Relaxed surfaces of TeLi2O6H4 (C2/m)

Miller indices refer to the conventional cell with roughly a = 5.2 Å, b = 9.1 Å, c = 4.4 Å, beta = 96.6°. A slab's termination, or an adsorbate's site, needn't be the most stable one. Unless it was free, the lattice is the bulk crystal's, which may come from another functional.

A (110) slab (12 H, 6 Li, 18 O and 3 Te atoms), relaxed in r2SCAN+rVV10:
39
Lattice="4.4827 0 0 -0.4308 5.2773 0 0 0 26.4511" pbc="T T F"
H 1.849 3.038 7.07
O 2.754 3.414 7.132
Li 3.605 5.271 7.38
O 0.45 1.791 7.572
H 1.727 1.072 8.257
O 2.675 0.846 8.521
Te 3.628 2.551 8.667
O 0.09 4.271 8.815
H 1.017 4.073 9.127
O 2.342 3.242 9.851
O 0.021 1.804 10.28
H 0.957 2.117 10.263
Li 3.196 5.089 10.272
H 1.35 0.254 11.677
O 2.281 0.599 11.656
Li 3.185 2.588 11.654
O 4.06 4.46 12.049
H 0.925 3.57 12.778
O 1.857 3.38 13.06
Te 2.76 5.118 13.226
O 4.093 1.579 13.391
H 0.542 1.389 13.673
O 1.89 0.499 14.402
Li 2.765 2.371 14.797
O 3.669 4.36 14.796
H 0.117 4.705 14.774
H 0.51 2.842 16.188
O 1.447 3.155 16.172
Li 2.323 5.147 16.179
O 3.608 1.716 16.6
H 0.45 0.886 17.324
O 1.377 0.687 17.636
Te 2.322 2.407 17.784
O 3.275 4.113 17.93
H -0.26 3.887 18.194
O 1.017 3.168 18.879
Li 1.914 4.965 19.071
O 3.196 1.545 19.319
H 4.101 1.921 19.381
